Relaxed structures from a DFT study of Be on In's site at the In core of the 30° Shockley partial in InP (F-43m)

They can include metastable forms and reference structures, such as a clean host or a free molecule. Learned potentials proposed many of the starting structures, and made any amorphous part.

The defect in the dipole's cell (BeIn287P288, charge +3), relaxed in r2SCAN:
576
Lattice="22.3452 -20.4671 0.9988 21.172 20.4671 -0.9253 0 0 16.707" pbc="T T T"
P 13.005 9.778 -0.397
P 27.517 9.782 -0.25
In 15.43 10.628 -0.282
In 29.922 10.621 -0.341
P 15.457 13.203 -0.274
P 17.897 6.388 -0.221
P 25.15 6.374 -0.177
In 20.315 7.226 -0.182
In 27.549 7.234 -0.233
P 20.284 9.783 -0.209
In 22.698 10.627 -0.201
P 22.698 13.184 -0.174
In 17.887 14.039 -0.191
In 25.106 14.032 -0.204
P 22.826 2.967 -0.085
In 17.974 3.835 -0.143
In 25.224 3.822 -0.101
P 17.948 16.605 -0.112
P 25.126 16.587 -0.129
In 20.382 17.468 -0.082
In 15.865 0.439 0.044
P 13.526 -0.483 0.142
P 20.559 -0.431 0.058
P 27.85 -0.41 0.087
In 22.963 0.417 0.058
In 30.18 0.6 0.056
P 18.301 -3.834 0.209
P 25.6 -3.825 0.224
In 20.707 -2.984 0.182
In 13.551 -3.038 0.291
In 28.014 -2.972 0.277
P 30.521 -7.247 0.409
P 32.961 -3.773 0.413
In 11.178 -6.57 0.478
In 32.938 -6.373 0.507
P 11.228 -4.056 0.49
P 8.744 -7.304 0.616
In 6.347 -3.018 0.73
In 35.4 -2.994 0.792
P 6.384 -0.453 0.862
In 4.051 0.461 0.975
P 35.643 -0.41 1.096
P 42.903 -0.435 1.065
In 40.513 0.44 1.112
P 4.4 2.995 1.232
In 6.857 3.821 1.3
In 35.886 3.953 1.428
P 6.918 6.378 1.42
P 33.423 3.284 1.463
P 35.973 6.477 1.526
P 9.97 -0.643 1.627
In 33.515 0.807 1.585
In 9.357 7.185 1.622
In 31.185 7.225 1.65
P 11.894 2.914 1.719
P 31.148 9.778 1.72
In 11.792 10.642 1.674
In 28.867 3.859 1.844
P 14.245 6.376 1.771
P 28.775 6.404 1.847
P 16.651 9.788 1.817
In 26.312 10.628 1.844
In 14.305 3.817 1.851
P 21.529 6.377 1.915
In 16.668 7.225 1.855
In 23.938 7.225 1.908
P 23.905 9.78 1.886
In 19.073 10.628 1.876
P 19.089 13.191 1.899
P 26.305 13.182 1.871
In 21.507 14.041 1.922
P 19.195 2.976 1.968
P 26.476 2.981 1.977
In 21.605 3.824 1.991
P 21.559 16.601 2.001
In 23.975 17.464 1.984
In 12.243 0.403 2.143
In 26.59 0.436 2.145
In 21.933 -16.613 2.224
P 16.961 -0.427 2.193
P 24.204 -0.437 2.152
P 31.42 -0.404 2.18
In 19.362 0.428 2.151
P 19.511 -17.476 2.258
P 22.002 -14.058 2.32
In 24.423 -13.21 2.333
In 22 -6.387 2.344
P 21.941 -3.831 2.274
In 17.107 -2.98 2.302
In 24.35 -2.99 2.292
In 17.209 -13.166 2.371
P 17.204 -10.622 2.414
P 24.446 -10.65 2.37
In 19.615 -9.781 2.367
In 26.867 -9.81 2.422
P 19.588 -7.229 2.356
P 26.864 -7.243 2.397
In 14.753 -6.404 2.44
P 14.714 -3.849 2.405
P 29.259 -3.826 2.391
In 29.284 -6.403 2.477
In 9.962 -3.108 2.471
In 31.678 -2.975 2.455
P 31.723 -10.702 2.57
In 12.371 -9.819 2.551
P 12.359 -7.273 2.601
P 34.159 -7.24 2.617
In 7.538 -6.449 2.711
In 36.59 -6.418 2.807
P 7.559 -3.897 2.768
In 7.815 0.42 2.796
P 36.639 -3.837 2.876
In 39.089 -3.009 2.977
P 2.95 -0.442 3.079
In 0.565 0.436 3.121
P 39.272 -0.443 3.178
In 36.924 0.498 3.206
P 8.131 2.919 3.374
P 37.053 3.033 3.494
In 34.779 7.287 3.638
In 10.592 3.711 3.747
In 32.343 3.956 3.71
P 10.582 6.297 3.733
P 32.366 6.478 3.787
In 13 7.195 3.841
P 13.005 9.774 3.781
In 29.939 10.63 3.815
In 27.557 7.243 3.931
P 27.53 9.792 3.923
In 15.429 10.624 3.896
P 15.453 13.197 3.905
P 15.533 2.967 3.977
P 30.01 3.015 3.997
In 17.959 3.817 4.039
P 17.889 6.376 3.957
P 25.16 6.382 3.996
In 20.308 7.223 3.996
P 20.285 9.782 3.968
In 22.7 10.632 3.976
P 22.712 13.193 4.002
In 17.882 14.034 3.987
In 25.124 14.05 3.972
P 25.184 16.611 4.047
P 22.843 2.974 4.084
In 25.243 3.832 4.055
P 17.936 16.6 4.064
In 20.365 17.46 4.096
P 20.604 -0.432 4.229
In 15.669 0.422 4.242
In 22.996 0.425 4.229
In 30.142 0.49 4.229
P 23.117 -17.477 4.309
In 18.314 -16.594 4.344
In 25.547 -16.619 4.325
P 27.799 -0.452 4.259
P 25.622 -14.062 4.426
P 18.386 -14.045 4.449
In 20.803 -13.196 4.413
P 23.212 -7.239 4.44
In 18.382 -6.387 4.448
P 18.327 -3.835 4.384
P 25.578 -3.844 4.399
In 20.728 -2.985 4.357
P 13.228 -0.439 4.368
In 28.05 -13.224 4.499
P 28.084 -10.659 4.521
P 20.813 -10.64 4.453
In 16.004 -9.788 4.514
In 23.23 -9.798 4.455
P 15.979 -7.241 4.513
In 25.63 -6.405 4.473
In 13.478 -2.989 4.471
In 27.992 -3.007 4.452
P 13.603 -10.647 4.609
In 30.511 -9.826 4.638
P 30.522 -7.244 4.584
P 32.968 -3.774 4.589
In 11.115 -6.361 4.661
In 32.94 -6.375 4.681
P 11.06 -3.772 4.681
P 8.741 -7.282 4.785
In 6.433 -3.01 4.898
In 35.416 -3.019 4.969
P 6.719 -0.448 4.989
In 4.273 0.42 5.121
P 42.851 -0.444 5.248
P 35.691 -0.441 5.279
In 40.476 0.444 5.29
P 4.433 2.974 5.399
In 6.878 3.803 5.458
In 35.972 3.947 5.637
P 6.927 6.367 5.583
P 35.978 6.473 5.721
In 33.542 0.684 5.817
P 33.549 3.164 5.85
In 9.36 7.186 5.79
In 11.791 10.643 5.85
P 11.845 2.881 5.927
In 31.149 7.286 5.889
P 31.14 9.823 5.907
In 14.279 3.787 6.041
P 14.232 6.353 5.952
P 28.764 6.406 6.026
In 16.658 7.213 6.032
P 16.647 9.779 5.995
In 26.312 10.623 6.018
P 19.204 2.978 6.139
In 28.798 3.865 6.084
P 21.532 6.377 6.089
In 23.94 7.223 6.082
P 23.906 9.776 6.061
In 19.07 10.624 6.053
P 19.088 13.189 6.075
P 26.301 13.174 6.051
In 21.508 14.041 6.095
In 23.978 17.474 6.143
P 26.429 2.968 6.169
In 21.614 3.824 6.16
P 21.562 16.603 6.17
P 16.98 -0.434 6.29
P 24.193 -0.443 6.341
In 19.375 0.428 6.287
In 26.579 0.422 6.332
P 19.488 -17.472 6.424
In 21.915 -16.611 6.398
P 31.394 -0.438 6.358
P 21.994 -14.057 6.496
In 24.414 -13.205 6.511
P 24.441 -10.647 6.546
In 19.618 -9.782 6.549
P 19.587 -7.229 6.541
In 21.998 -6.391 6.525
P 14.715 -3.853 6.532
P 21.936 -3.835 6.46
In 17.108 -2.984 6.458
In 24.345 -2.996 6.473
In 17.219 -13.166 6.554
P 17.206 -10.621 6.6
In 26.863 -9.814 6.601
P 26.858 -7.249 6.574
In 14.761 -6.404 6.598
P 29.247 -3.842 6.567
In 31.669 -3.009 6.632
In 12.108 0.396 6.563
P 31.724 -10.702 6.744
In 12.378 -9.813 6.688
P 12.363 -7.271 6.69
In 29.279 -6.416 6.655
P 34.158 -7.24 6.794
In 7.535 -6.468 6.896
In 9.928 -3.107 6.91
In 36.591 -6.424 6.99
P 7.531 -3.919 6.987
P 36.643 -3.846 7.063
In 39.093 -3.016 7.16
P 2.972 -0.429 7.173
In 0.576 0.437 7.248
In 7.676 0.435 7.221
P 39.283 -0.451 7.373
In 36.94 0.487 7.404
P 8.087 2.955 7.574
P 9.931 -0.634 7.736
P 37.094 3.018 7.708
In 34.777 7.321 7.824
In 10.56 3.731 7.942
P 10.573 6.312 7.911
In 32.328 3.964 7.994
P 32.369 6.484 7.977
In 12.996 7.2 8.018
P 13.005 9.777 7.957
In 29.918 10.628 8.012
P 17.899 6.388 8.133
In 27.545 7.236 8.121
P 20.286 9.782 8.144
P 27.517 9.782 8.103
In 15.43 10.626 8.075
P 15.456 13.199 8.087
In 25.108 14.031 8.149
P 15.566 2.974 8.151
P 30.002 3.006 8.189
In 17.98 3.835 8.211
P 25.149 6.374 8.177
In 20.317 7.225 8.172
In 22.7 10.625 8.153
P 22.699 13.182 8.179
In 17.887 14.037 8.165
P 17.948 16.604 8.246
P 25.126 16.586 8.224
P 22.82 2.966 8.269
In 25.215 3.824 8.253
In 20.381 17.468 8.273
P 27.799 -0.458 8.438
P 20.559 -0.429 8.412
In 15.867 0.44 8.397
In 22.963 0.416 8.411
In 30.142 0.477 8.419
P 23.114 -17.477 8.476
In 18.343 -16.596 8.54
In 25.549 -16.623 8.485
In 20.71 -2.981 8.535
P 13.527 -0.481 8.496
P 25.622 -14.066 8.592
P 18.393 -14.047 8.631
In 20.808 -13.196 8.594
P 20.818 -10.642 8.633
In 23.233 -9.8 8.635
P 23.215 -7.242 8.618
In 18.369 -6.381 8.627
P 18.304 -3.826 8.563
P 25.577 -3.847 8.577
In 13.553 -3.035 8.645
In 27.99 -3.014 8.631
In 28.055 -13.238 8.667
P 28.084 -10.67 8.696
In 15.993 -9.776 8.693
P 15.96 -7.226 8.694
In 25.63 -6.408 8.652
P 13.579 -10.606 8.789
In 30.51 -9.834 8.815
P 30.519 -7.252 8.763
In 11.18 -6.567 8.831
P 11.23 -4.053 8.843
P 32.963 -3.78 8.769
In 32.938 -6.382 8.86
P 8.745 -7.299 8.969
In 6.35 -3.022 9.083
In 35.411 -3.019 9.148
P 6.384 -0.457 9.215
In 4.051 0.46 9.328
P 42.903 -0.435 9.422
P 35.679 -0.44 9.461
In 40.513 0.439 9.473
P 4.399 2.994 9.583
In 6.856 3.821 9.652
In 35.972 3.947 9.826
P 6.916 6.378 9.774
P 35.978 6.473 9.891
P 9.971 -0.643 9.98
In 33.539 0.691 10.022
In 9.357 7.185 9.975
In 11.791 10.641 10.029
P 11.895 2.915 10.073
P 33.552 3.17 10.11
P 14.246 6.376 10.124
In 31.15 7.284 10.093
P 31.141 9.821 10.092
In 14.306 3.817 10.204
P 28.764 6.403 10.207
In 16.669 7.224 10.21
P 16.652 9.787 10.173
P 23.908 9.778 10.241
In 19.074 10.627 10.23
In 26.314 10.628 10.202
P 26.307 13.181 10.225
P 19.2 2.977 10.324
In 28.801 3.862 10.288
P 21.531 6.376 10.27
In 23.939 7.223 10.267
P 19.09 13.19 10.253
In 21.508 14.04 10.275
In 23.977 17.464 10.337
P 26.431 2.967 10.351
In 21.612 3.823 10.353
P 21.56 16.6 10.355
P 16.963 -0.424 10.547
P 24.195 -0.444 10.509
P 31.39 -0.439 10.542
In 12.243 0.403 10.497
In 19.365 0.429 10.507
In 26.582 0.421 10.511
P 19.498 -17.475 10.624
In 21.925 -16.616 10.581
P 21.935 -3.835 10.629
In 24.344 -2.997 10.649
P 21.998 -14.061 10.675
In 17.219 -13.165 10.731
In 24.42 -13.214 10.688
P 24.442 -10.654 10.725
In 19.617 -9.782 10.723
P 19.587 -7.23 10.711
In 21.998 -6.39 10.699
P 29.244 -3.844 10.745
In 17.109 -2.977 10.657
P 17.206 -10.622 10.769
In 26.864 -9.818 10.776
P 26.857 -7.252 10.752
In 14.757 -6.397 10.797
In 29.278 -6.418 10.833
P 14.715 -3.844 10.76
In 9.963 -3.108 10.826
In 31.665 -3.009 10.811
P 31.723 -10.702 10.925
In 12.378 -9.807 10.916
P 12.361 -7.264 10.957
P 34.158 -7.24 10.973
In 7.541 -6.454 11.07
P 7.561 -3.901 11.123
In 7.815 0.42 11.148
In 36.589 -6.417 11.169
P 36.636 -3.835 11.246
In 39.087 -3.01 11.334
P 2.952 -0.443 11.433
P 39.274 -0.444 11.54
In 0.568 0.436 11.476
In 36.932 0.506 11.587
P 8.131 2.919 11.725
P 37.06 3.035 11.921
In 34.779 7.285 12.01
In 10.592 3.711 12.1
P 10.582 6.298 12.086
P 13.005 9.775 12.135
P 32.367 6.476 12.17
In 13 7.196 12.195
In 29.938 10.631 12.206
P 15.533 2.967 12.331
In 32.346 3.956 12.284
P 17.89 6.375 12.311
In 27.557 7.244 12.307
P 20.286 9.782 12.321
P 27.529 9.793 12.282
In 15.429 10.626 12.252
In 22.701 10.632 12.33
P 15.453 13.199 12.263
In 17.882 14.034 12.341
In 25.124 14.049 12.326
P 30.006 3.007 12.382
In 17.959 3.816 12.393
In 25.247 3.83 12.45
P 25.16 6.38 12.355
In 20.309 7.222 12.351
P 22.713 13.192 12.355
P 17.937 16.6 12.419
P 25.185 16.611 12.4
P 22.846 2.974 12.451
In 20.366 17.459 12.45
P 27.798 -0.455 12.621
P 20.605 -0.433 12.585
In 15.669 0.422 12.597
In 22.997 0.424 12.59
In 30.145 0.481 12.61
P 23.119 -17.477 12.662
In 18.319 -16.593 12.73
In 25.548 -16.619 12.677
P 18.327 -3.836 12.739
In 20.728 -2.985 12.714
P 13.227 -0.439 12.722
P 25.622 -14.063 12.779
P 18.387 -14.043 12.812
In 20.804 -13.196 12.77
P 20.813 -10.64 12.81
In 23.23 -9.798 12.81
P 23.211 -7.24 12.795
In 18.382 -6.388 12.803
In 25.628 -6.407 12.828
P 25.575 -3.846 12.754
In 13.478 -2.989 12.827
In 27.989 -3.009 12.809
In 28.05 -13.224 12.853
P 28.084 -10.659 12.876
In 16.004 -9.789 12.871
P 15.979 -7.242 12.868
P 30.521 -7.245 12.941
P 32.961 -3.773 12.946
P 13.603 -10.649 12.967
In 30.511 -9.826 12.994
In 11.115 -6.361 13.021
In 32.939 -6.374 13.037
P 11.06 -3.772 13.037
P 8.741 -7.281 13.152
In 6.434 -3.01 13.252
In 35.399 -2.981 13.325
P 6.721 -0.448 13.342
In 4.276 0.42 13.474
P 35.634 -0.393 13.635
P 42.855 -0.446 13.603
In 40.482 0.445 13.649
P 4.436 2.975 13.751
In 6.88 3.804 13.81
P 6.928 6.368 13.937
In 35.879 3.951 14.044
P 35.969 6.476 14.091
In 9.361 7.187 14.144
In 33.525 0.812 14.249
In 11.793 10.646 14.204
P 11.844 2.881 14.28
P 14.232 6.353 14.306
In 31.18 7.228 14.329
P 16.647 9.778 14.347
P 31.147 9.779 14.279
In 14.277 3.787 14.393
P 21.531 6.377 14.444
P 28.769 6.4 14.384
In 16.658 7.212 14.385
In 23.939 7.223 14.44
P 23.904 9.777 14.416
In 19.07 10.624 14.405
In 26.31 10.624 14.376
P 19.089 13.188 14.428
P 26.299 13.175 14.406
In 21.509 14.04 14.448
P 19.201 2.976 14.495
P 26.48 2.98 14.545
P 33.445 3.277 14.499
In 21.609 3.823 14.52
In 28.875 3.858 14.528
P 21.564 16.602 14.523
In 23.98 17.474 14.496
P 16.979 -0.436 14.645
In 19.373 0.426 14.643
P 24.203 -0.437 14.698
P 31.41 -0.418 14.727
In 26.591 0.434 14.699
P 19.508 -17.474 14.791
In 21.928 -16.608 14.756
P 21.941 -3.832 14.816
In 17.105 -2.988 14.813
In 24.35 -2.99 14.83
P 21.999 -14.054 14.851
In 17.208 -13.169 14.915
In 24.417 -13.201 14.865
P 24.443 -10.644 14.901
In 19.614 -9.782 14.905
P 19.587 -7.229 14.896
P 26.861 -7.244 14.929
In 21.999 -6.388 14.881
P 14.714 -3.858 14.887
P 29.252 -3.833 14.921
In 12.107 0.396 14.917
P 17.203 -10.624 14.956
In 26.866 -9.809 14.956
P 12.361 -7.281 15.046
In 14.758 -6.411 14.955
In 29.281 -6.407 15.01
In 31.67 -2.986 14.987
P 31.725 -10.7 15.099
In 12.371 -9.825 15.053
P 34.158 -7.236 15.149
In 7.533 -6.463 15.256
In 36.587 -6.407 15.34
P 7.529 -3.916 15.343
In 9.928 -3.107 15.265
P 36.634 -3.824 15.412
In 39.089 -3.01 15.512
P 2.976 -0.43 15.527
In 0.581 0.437 15.602
In 7.677 0.436 15.575
P 39.275 -0.447 15.723
In 36.931 0.497 15.753
P 8.087 2.956 15.928
P 9.931 -0.634 16.09
P 37.098 3.025 16.062
In 34.677 7.249 16.184
In 10.56 3.732 16.296
P 32.358 6.188 16.33
P 10.574 6.312 16.264
Be 32.321 3.982 16.373
In 12.997 7.2 16.371
P 15.562 2.972 16.504
P 30.286 3.135 16.539
P 23.126 -17.477 16.831
In 25.557 -16.621 16.839
In 18.339 -16.592 16.892
P 25.626 -14.064 16.946
In 20.809 -13.192 16.948
P 18.396 -14.044 16.985
In 28.057 -13.235 17.021
P 28.086 -10.667 17.05
P 20.822 -10.637 16.986
In 15.967 -9.805 17.048
In 23.237 -9.791 16.989
P 15.952 -7.248 17.048
P 23.224 -7.232 16.972
In 18.36 -6.391 16.98
In 25.64 -6.389 17.005
P 13.557 -10.66 17.144
In 30.512 -9.829 17.169
